Relaxed structures from a DFT study of Al(acac)(CH3) adsorbed on Mo(110)

They can include metastable forms and reference structures, such as a clean host or a free molecule. Learned potentials proposed many of the starting structures, and made any amorphous part.

A slab (AlC6H10Mo64O2), relaxed in rev-vdW-DF2 with the first 32 atoms held:
83
Lattice="10.9074 0 0 -3.6358 10.2836 0 0 0 25" pbc="T T F"
Mo 0 0 6
Mo 2.727 0 6
Mo 5.454 0 6
Mo 8.181 0 6
Mo -0.909 2.571 6
Mo 1.818 2.571 6
Mo 4.545 2.571 6
Mo 7.272 2.571 6
Mo -1.818 5.142 6
Mo 0.909 5.142 6
Mo 3.636 5.142 6
Mo 6.363 5.142 6
Mo -2.727 7.713 6
Mo 0 7.713 6
Mo 2.727 7.713 6
Mo 5.454 7.713 6
Mo 0.909 1.285 8.226
Mo 3.636 1.285 8.226
Mo 6.363 1.285 8.226
Mo 9.089 1.285 8.226
Mo 0 3.856 8.226
Mo 2.727 3.856 8.226
Mo 5.454 3.856 8.226
Mo 8.181 3.856 8.226
Mo -0.909 6.427 8.226
Mo 1.818 6.427 8.226
Mo 4.545 6.427 8.226
Mo 7.272 6.427 8.226
Mo -1.818 8.998 8.226
Mo 0.909 8.998 8.226
Mo 3.636 8.998 8.226
Mo 6.363 8.998 8.226
Mo 8.191 0.018 10.446
Mo 0.001 0.001 10.471
Mo 2.729 0.003 10.461
Mo 5.457 0 10.464
Mo -0.905 2.573 10.462
Mo 1.805 2.566 10.458
Mo 4.53 2.583 10.472
Mo 7.264 2.578 10.455
Mo -1.817 5.136 10.454
Mo 0.921 5.12 10.466
Mo 3.641 5.147 10.48
Mo 6.345 5.155 10.464
Mo 0.011 7.71 10.456
Mo 2.739 7.707 10.467
Mo 5.452 7.731 10.452
Mo 8.174 7.715 10.458
Mo 6.361 1.246 12.582
Mo 0.914 1.262 12.595
Mo 3.623 1.256 12.595
Mo 9.07 1.272 12.598
Mo 0 3.845 12.634
Mo 8.182 3.859 12.557
Mo -0.956 6.449 12.569
Mo 1.73 6.446 12.65
Mo 7.294 6.445 12.583
Mo -1.816 8.996 12.617
Mo 0.906 9.016 12.606
Mo 3.638 8.998 12.626
Mo 6.367 9.008 12.614
Mo 2.722 3.835 12.714
Mo 5.457 3.849 12.669
Mo 4.594 6.457 12.681
H 6.291 3.536 14.492
H -0.424 4.345 14.703
C 4.301 4.667 14.665
C 1.758 4.802 14.77
O 4.46 6.062 14.797
O 1.735 6.2 14.775
C 2.987 4.097 14.941
Al 3.168 7.397 14.925
C 5.475 3.91 15.228
C 0.502 4.212 15.346
H 2.952 3.138 15.461
H 0.617 3.148 15.584
H 5.166 3.001 15.758
H 6.056 4.572 15.887
H 0.215 4.769 16.256
C 3.16 8.313 16.655
H 2.294 8.987 16.73
H 4.071 8.917 16.784
H 3.104 7.585 17.48

A slab (AlC6H10Mo64O2), relaxed in rev-vdW-DF2 with the first 32 atoms held:
83
Lattice="10.9074 0 0 -3.6358 10.2836 0 0 0 25" pbc="T T F"
Mo 0 0 6
Mo 2.727 0 6
Mo 5.454 0 6
Mo 8.181 0 6
Mo -0.909 2.571 6
Mo 1.818 2.571 6
Mo 4.545 2.571 6
Mo 7.272 2.571 6
Mo -1.818 5.142 6
Mo 0.909 5.142 6
Mo 3.636 5.142 6
Mo 6.363 5.142 6
Mo -2.727 7.713 6
Mo 0 7.713 6
Mo 2.727 7.713 6
Mo 5.454 7.713 6
Mo 0.909 1.285 8.226
Mo 3.636 1.285 8.226
Mo 6.363 1.285 8.226
Mo 9.089 1.285 8.226
Mo 0 3.856 8.226
Mo 2.727 3.856 8.226
Mo 5.454 3.856 8.226
Mo 8.181 3.856 8.226
Mo -0.909 6.427 8.226
Mo 1.818 6.427 8.226
Mo 4.545 6.427 8.226
Mo 7.272 6.427 8.226
Mo -1.818 8.998 8.226
Mo 0.909 8.998 8.226
Mo 3.636 8.998 8.226
Mo 6.363 8.998 8.226
Mo 1.804 10.268 10.446
Mo 2.718 0.005 10.455
Mo 10.89 0.012 10.464
Mo 1.801 2.581 10.473
Mo 4.546 2.568 10.464
Mo 7.281 2.562 10.466
Mo 9.995 2.565 10.48
Mo -1.793 5.138 10.466
Mo 3.633 5.139 10.461
Mo 6.369 5.133 10.456
Mo 0.91 5.156 10.458
Mo -2.722 7.714 10.453
Mo -0.001 7.708 10.462
Mo 2.727 7.712 10.471
Mo 5.45 7.718 10.458
Mo 4.527 10.279 10.452
Mo 3.672 1.3 12.582
Mo 6.363 1.284 12.625
Mo 2.75 3.878 12.595
Mo 5.436 3.853 12.606
Mo -0.899 6.431 12.633
Mo 1.842 6.43 12.595
Mo 4.547 6.426 12.618
Mo 7.235 6.465 12.568
Mo -1.82 8.996 12.557
Mo 0.915 9.021 12.598
Mo 3.628 8.991 12.614
Mo 6.353 8.971 12.583
Mo 9.078 1.23 12.682
Mo 0.916 1.284 12.669
Mo 0.018 3.869 12.715
Mo 8.134 3.933 12.65
H 1.489 0.601 14.491
C -0.24 2.101 14.666
H -1.512 6.662 14.704
O 9.405 1.486 14.798
O 8.366 4.009 14.775
C -1.216 4.453 14.772
Al 7.714 2.258 14.925
C -0.142 3.53 14.943
C 0.865 1.246 15.228
C -1.081 5.834 15.349
H 0.75 3.883 15.463
H -0.04 6.08 15.589
H 1.62 1.839 15.758
H 0.434 0.478 15.887
H -1.705 5.918 16.256
C 6.847 1.951 16.653
H 5.911 2.526 16.723
H 6.601 0.887 16.783
H 7.507 2.261 17.48

A slab (AlC6H10Mo64O2), relaxed in rev-vdW-DF2 with the first 32 atoms held:
83
Lattice="10.9074 0 0 -3.6358 10.2836 0 0 0 25" pbc="T T F"
Mo 0 0 6
Mo 2.727 0 6
Mo 5.454 0 6
Mo 8.181 0 6
Mo -0.909 2.571 6
Mo 1.818 2.571 6
Mo 4.545 2.571 6
Mo 7.272 2.571 6
Mo -1.818 5.142 6
Mo 0.909 5.142 6
Mo 3.636 5.142 6
Mo 6.363 5.142 6
Mo -2.727 7.713 6
Mo 0 7.713 6
Mo 2.727 7.713 6
Mo 5.454 7.713 6
Mo 0.909 1.285 8.226
Mo 3.636 1.285 8.226
Mo 6.363 1.285 8.226
Mo 9.089 1.285 8.226
Mo 0 3.856 8.226
Mo 2.727 3.856 8.226
Mo 5.454 3.856 8.226
Mo 8.181 3.856 8.226
Mo -0.909 6.427 8.226
Mo 1.818 6.427 8.226
Mo 4.545 6.427 8.226
Mo 7.272 6.427 8.226
Mo -1.818 8.998 8.226
Mo 0.909 8.998 8.226
Mo 3.636 8.998 8.226
Mo 6.363 8.998 8.226
Mo 9.997 2.569 10.447
Mo 6.369 5.165 10.447
Mo 5.457 7.735 10.446
Mo -0.926 10.261 10.434
Mo 8.154 0.015 10.475
Mo 10.899 0.008 10.466
Mo 1.824 2.559 10.462
Mo 4.549 2.573 10.48
Mo 7.258 2.576 10.466
Mo -1.809 5.144 10.462
Mo 0.934 5.132 10.464
Mo 3.648 5.131 10.474
Mo -2.727 7.712 10.466
Mo 0.009 7.705 10.469
Mo 2.731 7.707 10.457
Mo 1.81 10.271 10.45
Mo 0.86 1.276 12.595
Mo 3.61 1.279 12.616
Mo 9.078 1.301 12.591
Mo 0.006 3.844 12.593
Mo 5.561 3.92 12.637
Mo 8.248 3.87 12.571
Mo -0.905 6.427 12.606
Mo 1.843 6.416 12.619
Mo 4.549 6.46 12.614
Mo 7.283 6.463 12.604
Mo -1.818 8.982 12.581
Mo 0.915 8.97 12.581
Mo 3.614 9.004 12.598
Mo 6.348 8.982 12.602
Mo 2.672 3.857 12.719
Mo 6.303 1.31 12.756
C 3.244 2.061 14.731
C 4.599 1.545 14.848
C 5.83 2.317 14.789
O 3.013 3.467 14.78
O 5.684 3.723 14.765
Al 4.236 4.848 14.952
H 1.158 1.583 15.121
H 4.681 0.572 15.338
H 2.31 0.273 15.541
C 2.167 1.361 15.532
H 7.879 2.449 15.479
H 7.148 0.833 15.684
C 6.95 1.915 15.729
H 2.164 1.737 16.572
C 4.129 5.811 16.651
H 3.187 6.375 16.721
H 4.959 6.526 16.749
H 6.666 2.174 16.767
H 4.175 5.105 17.496

A slab (AlC6H10Mo64O2), relaxed in rev-vdW-DF2 with the first 32 atoms held:
83
Lattice="10.9074 0 0 -3.6358 10.2836 0 0 0 25" pbc="T T F"
Mo 0 0 6
Mo 2.727 0 6
Mo 5.454 0 6
Mo 8.181 0 6
Mo -0.909 2.571 6
Mo 1.818 2.571 6
Mo 4.545 2.571 6
Mo 7.272 2.571 6
Mo -1.818 5.142 6
Mo 0.909 5.142 6
Mo 3.636 5.142 6
Mo 6.363 5.142 6
Mo -2.727 7.713 6
Mo 0 7.713 6
Mo 2.727 7.713 6
Mo 5.454 7.713 6
Mo 0.909 1.285 8.226
Mo 3.636 1.285 8.226
Mo 6.363 1.285 8.226
Mo 9.089 1.285 8.226
Mo 0 3.856 8.226
Mo 2.727 3.856 8.226
Mo 5.454 3.856 8.226
Mo 8.181 3.856 8.226
Mo -0.909 6.427 8.226
Mo 1.818 6.427 8.226
Mo 4.545 6.427 8.226
Mo 7.272 6.427 8.226
Mo -1.818 8.998 8.226
Mo 0.909 8.998 8.226
Mo 3.636 8.998 8.226
Mo 6.363 8.998 8.226
Mo 8.183 0.005 10.449
Mo 9.995 2.567 10.449
Mo 0.909 5.12 10.443
Mo -0.005 7.716 10.449
Mo 2.747 7.72 10.443
Mo -0.001 0.001 10.472
Mo 5.452 0.001 10.454
Mo 1.825 2.567 10.464
Mo 4.522 2.567 10.463
Mo 7.255 2.582 10.471
Mo -1.819 5.143 10.454
Mo 3.652 5.13 10.489
Mo 6.358 5.164 10.463
Mo -2.72 7.715 10.474
Mo 5.459 7.707 10.464
Mo -0.909 10.276 10.474
Mo 1.786 6.45 12.546
Mo 6.419 1.25 12.574
Mo 0.885 1.282 12.588
Mo 3.651 1.265 12.627
Mo 9.107 1.273 12.625
Mo 8.233 3.816 12.574
Mo -0.015 3.855 12.593
Mo -0.893 6.429 12.595
Mo 7.296 6.42 12.627
Mo -1.811 8.993 12.607
Mo 0.913 8.983 12.595
Mo 3.632 9.012 12.593
Mo 6.357 9.022 12.588
Mo 5.494 3.828 12.719
Mo 2.688 3.877 12.711
Mo 4.512 6.457 12.711
H 3.33 1.125 14.753
C 4.147 3.213 14.762
C 5.624 5.301 14.763
H 7.32 6.766 14.754
O 2.951 3.909 14.875
O 4.569 6.196 14.876
C 5.407 3.888 14.956
Al 2.766 5.756 14.958
C 4.025 1.817 15.317
C 6.9 5.881 15.318
H 4.998 1.324 15.429
H 6.213 3.318 15.426
H 7.688 5.128 15.429
H 3.525 1.873 16.301
H 6.68 6.334 16.302
H 0.914 6.004 16.71
C 1.967 6.319 16.656
H 1.996 7.415 16.751
H 2.506 5.881 17.511

A slab (AlC6H10Mo64O2), relaxed in rev-vdW-DF2 with the first 32 atoms held:
83
Lattice="10.9074 0 0 -3.6358 10.2836 0 0 0 25" pbc="T T F"
Mo 0 0 6
Mo 2.727 0 6
Mo 5.454 0 6
Mo 8.181 0 6
Mo -0.909 2.571 6
Mo 1.818 2.571 6
Mo 4.545 2.571 6
Mo 7.272 2.571 6
Mo -1.818 5.142 6
Mo 0.909 5.142 6
Mo 3.636 5.142 6
Mo 6.363 5.142 6
Mo -2.727 7.713 6
Mo 0 7.713 6
Mo 2.727 7.713 6
Mo 5.454 7.713 6
Mo 0.909 1.285 8.226
Mo 3.636 1.285 8.226
Mo 6.363 1.285 8.226
Mo 9.089 1.285 8.226
Mo 0 3.856 8.226
Mo 2.727 3.856 8.226
Mo 5.454 3.856 8.226
Mo 8.181 3.856 8.226
Mo -0.909 6.427 8.226
Mo 1.818 6.427 8.226
Mo 4.545 6.427 8.226
Mo 7.272 6.427 8.226
Mo -1.818 8.998 8.226
Mo 0.909 8.998 8.226
Mo 3.636 8.998 8.226
Mo 6.363 8.998 8.226
Mo 9.999 2.549 10.443
Mo 0.929 5.149 10.443
Mo 9.085 5.145 10.449
Mo 2.729 7.717 10.449
Mo 4.541 10.28 10.449
Mo 5.438 0.011 10.471
Mo 1.834 2.559 10.489
Mo 4.541 2.594 10.463
Mo 7.27 2.572 10.454
Mo 3.642 5.136 10.464
Mo 6.37 5.145 10.474
Mo -0.002 7.714 10.454
Mo 5.453 7.713 10.472
Mo 8.18 7.705 10.474
Mo -3.629 10.28 10.464
Mo -0.932 10.28 10.463
Mo -0.032 3.879 12.546
Mo 6.415 1.245 12.574
Mo 9.075 1.284 12.593
Mo 5.478 3.849 12.627
Mo 8.196 3.858 12.595
Mo -0.905 6.412 12.595
Mo 1.814 6.442 12.593
Mo 7.279 6.423 12.607
Mo 4.54 6.451 12.587
Mo -1.803 8.978 12.627
Mo 0.965 8.963 12.574
Mo 3.653 8.986 12.625
Mo 6.339 8.995 12.588
Mo 0.871 1.306 12.712
Mo 3.676 1.257 12.719
Mo 2.695 3.886 12.711
C 2.331 0.644 14.763
C 3.807 2.732 14.762
H 5.501 4.199 14.753
H -2.121 8.84 14.754
O 1.135 1.339 14.876
O 2.751 3.627 14.875
C 3.591 1.319 14.957
Al 0.948 3.186 14.958
C 5.082 3.314 15.318
C -1.427 9.531 15.318
H 4.396 0.75 15.426
H 5.871 2.56 15.429
H -0.453 9.039 15.429
H 4.862 3.766 16.302
H -1.926 9.587 16.303
H -0.875 3.362 16.749
C 0.151 3.751 16.656
H 0.101 4.849 16.713
H 0.741 3.385 17.511
